Relaxed structures from a DFT study of the aqueous cleavage of the Si-O bond of Si(OH)-O at a corner of the cube Si8O12, whose other corners bear H (a cluster model of SiO2) by water; 3 further explicit waters

They can include metastable forms and fragments. Learned potentials proposed many of the starting structures.

The reactants' complex (16 H, 17 O and 8 Si atoms, singlet), relaxed in B3LYP-D4 in a continuum of water:
41
pbc="F F F"
O -0.218 3.26 0.237
Si -0.597 1.698 0.341
O -2.053 1.574 1.058
Si -3.206 0.566 1.621
O -3.794 -0.316 0.383
Si -3.592 -1.347 -0.864
O -3.031 -2.77 -0.295
Si -1.935 -3.573 0.607
O -1.945 -2.962 2.12
Si -1.55 -1.689 3.062
O -2.541 -0.441 2.72
O -0.012 -1.257 2.732
Si 1.086 -0.54 1.769
O 1.389 -1.502 0.476
Si 0.711 -2.429 -0.695
O -0.452 -3.358 -0.036
O 0.053 -1.45 -1.819
Si -0.967 -0.218 -2.148
O -2.5 -0.726 -1.904
O -0.66 1.014 -1.133
O 0.495 0.877 1.233
O 2.002 3.596 -1.185
O 3.66 0.089 -0.89
O 2.23 1.444 -2.799
O 3.695 2.376 0.646
H 0.592 3.485 -0.302
H -4.279 1.34 2.239
H -4.865 -1.556 -1.548
H -2.265 -4.995 0.643
H -1.677 -2.054 4.47
H 2.33 -0.319 2.501
H 1.741 -3.265 -1.304
H -0.807 0.203 -3.536
H 2.206 4.432 -1.632
H 3.104 2.912 0.068
H 3.099 -0.566 -0.445
H 2.806 1.555 -3.57
H 2.746 0.877 -2.172
H 2.073 2.879 -1.873
H 3.706 0.854 -0.264
H 3.221 2.302 1.488

The products' complex (16 H, 17 O and 8 Si atoms, singlet), relaxed in B3LYP-D4 in a continuum of water:
41
pbc="F F F"
O -2.255 -1.285 -0.108
Si -1.751 -0.012 -0.998
O -0.669 0.818 -0.106
Si 0.275 2.088 0.254
O 1.09 2.537 -1.088
Si 1.919 2.044 -2.405
O 3.315 1.348 -1.924
Si 4.045 0.269 -0.943
O 3.663 0.611 0.605
Si 2.551 0.608 1.8
O 1.335 1.62 1.401
O 1.972 -0.902 1.984
Si 1.165 -2.198 1.406
O 1.34 -2.291 -0.214
Si 2.25 -2.232 -1.563
O 3.511 -1.229 -1.308
O 1.333 -1.656 -2.778
Si 0.303 -0.508 -3.309
O 1.032 0.95 -3.223
O -1.028 -0.501 -2.373
O -0.43 -2.049 1.705
O -3.818 -0.35 2.05
O -4.479 1.885 0.579
O -1.412 -0.325 3.404
O -3.02 0.891 -1.437
H -1.58 -1.685 0.502
H -0.503 3.221 0.753
H 2.209 3.189 -3.264
H 5.493 0.338 -1.123
H 3.168 1.056 3.046
H 1.718 -3.405 2.031
H 2.75 -3.558 -1.923
H -0.067 -0.793 -4.693
H -4.387 1.129 1.207
H -4.508 -0.93 2.408
H -1.001 0.545 3.281
H -5.427 1.944 0.385
H -2.317 -0.244 3.017
H -0.752 -1.393 2.404
H -3.598 1.285 -0.726
H -3.435 -0.829 1.282

An intermediate (16 H, 17 O and 8 Si atoms, singlet), relaxed in B3LYP-D4 in a continuum of water:
41
pbc="F F F"
O 0.825 -2.779 -2.255
Si 0.62 -1.456 -1.278
O 1.964 -1.823 -0.287
Si 2.893 -1.651 1.001
O 2.017 -1.71 2.388
Si 0.827 -1.127 3.329
O 1.112 0.45 3.652
Si 1.379 1.955 3.085
O 2.77 1.967 2.232
Si 3.532 1.415 0.894
O 3.67 -0.202 0.977
O 2.647 1.822 -0.413
Si 1.336 1.611 -1.359
O 0.011 2.158 -0.552
Si -0.848 2.127 0.84
O 0.152 2.383 2.1
O -1.558 0.671 0.994
Si -1.382 -0.95 1.144
O -0.601 -1.253 2.549
O -0.526 -1.521 -0.093
O 1.126 0.055 -1.724
O -3.152 -2.358 -1.955
O -0.877 -1.111 -2.559
O -1.983 1.388 -2.599
O -4.1 0.124 -1.277
H 1.557 -3.338 -1.955
H 3.911 -2.703 1.063
H 0.767 -1.873 4.584
H 1.475 2.895 4.198
H 4.855 2.029 0.807
H 1.497 2.402 -2.578
H -1.87 3.17 0.795
H -2.704 -1.572 1.205
H -3.597 -1.519 -1.671
H -3.674 -2.682 -2.705
H -1.209 -0.18 -2.576
H -1.69 -1.67 -2.393
H -1.49 2.084 -2.132
H -2.211 1.763 -3.464
H -4.096 0.353 -0.336
H -3.376 0.657 -1.675

An intermediate (16 H, 17 O and 8 Si atoms, singlet), relaxed in B3LYP-D4 in a continuum of water:
41
pbc="F F F"
O -1.004 1.455 -2.163
Si 0.346 1.085 -1.086
O -0.23 -0.504 -1.009
Si -1.471 -1.369 -0.436
O -2.491 -0.412 0.408
Si -2.817 0.396 1.786
O -2.238 -0.455 3.053
Si -0.961 -0.959 3.934
O -0.175 -2.129 3.114
Si 0.369 -2.643 1.66
O -0.847 -2.501 0.574
O 1.629 -1.731 1.195
Si 2.339 -0.25 1.086
O 2.142 0.478 2.551
Si 1.134 1.321 3.507
O 0.049 0.296 4.18
O 0.332 2.435 2.627
Si -0.734 2.711 1.415
O -2.094 1.853 1.739
O -0.132 2.267 -0.006
O 1.725 0.645 -0.081
O 1.241 -0.219 -4.29
O -1.268 -0.036 -4.315
O 1.435 1.497 -2.332
O 1.493 -2.141 -2.572
H -1.074 2.395 -2.379
H -2.215 -2.045 -1.499
H -4.262 0.565 1.93
H -1.422 -1.48 5.219
H 0.769 -4.045 1.764
H 3.778 -0.467 0.894
H 1.886 1.987 4.57
H -1.063 4.138 1.412
H 1.391 0.534 -3.622
H 1.42 -1.056 -3.733
H -1.649 0.484 -5.039
H 0.204 -0.195 -4.438
H 2.354 1.444 -2.026
H 2.385 -2.254 -2.209
H -1.266 0.566 -3.505
H 0.989 -1.663 -1.879

A reactant or product on its own (10 H, 14 O and 8 Si atoms, singlet), relaxed in B3LYP-D4 in a continuum of water:
32
pbc="F F F"
O -2.386 -0.3 2.592
Si -1.713 -1.595 1.879
O -1.782 -1.423 0.256
Si -1.459 -1.797 -1.291
O -0.003 -2.531 -1.375
Si 1.588 -2.517 -1.019
O 1.773 -2.441 0.598
Si 1.447 -1.695 2.012
O -0.147 -1.772 2.314
O 1.908 -0.133 1.907
Si 1.818 1.285 1.117
O 2.409 1.113 -0.394
Si 2.275 0.421 -1.866
O 2.274 -1.2 -1.696
O 0.868 0.886 -2.546
Si -0.753 1.038 -2.452
O -1.417 -0.418 -2.157
O -1.12 2.057 -1.232
Si -0.995 2.489 0.327
O -0.88 4.107 0.443
O -2.297 2.026 1.2
O 0.247 1.71 1.015
H -2.359 0.576 2.135
H -2.442 -2.789 2.32
H -2.481 -2.683 -1.846
H 2.225 -3.725 -1.536
H 2.191 -2.345 3.09
H 2.594 2.296 1.832
H 3.393 0.831 -2.71
H -1.273 1.573 -3.707
H -0.325 4.6 -0.182
H -3.179 2.358 0.974
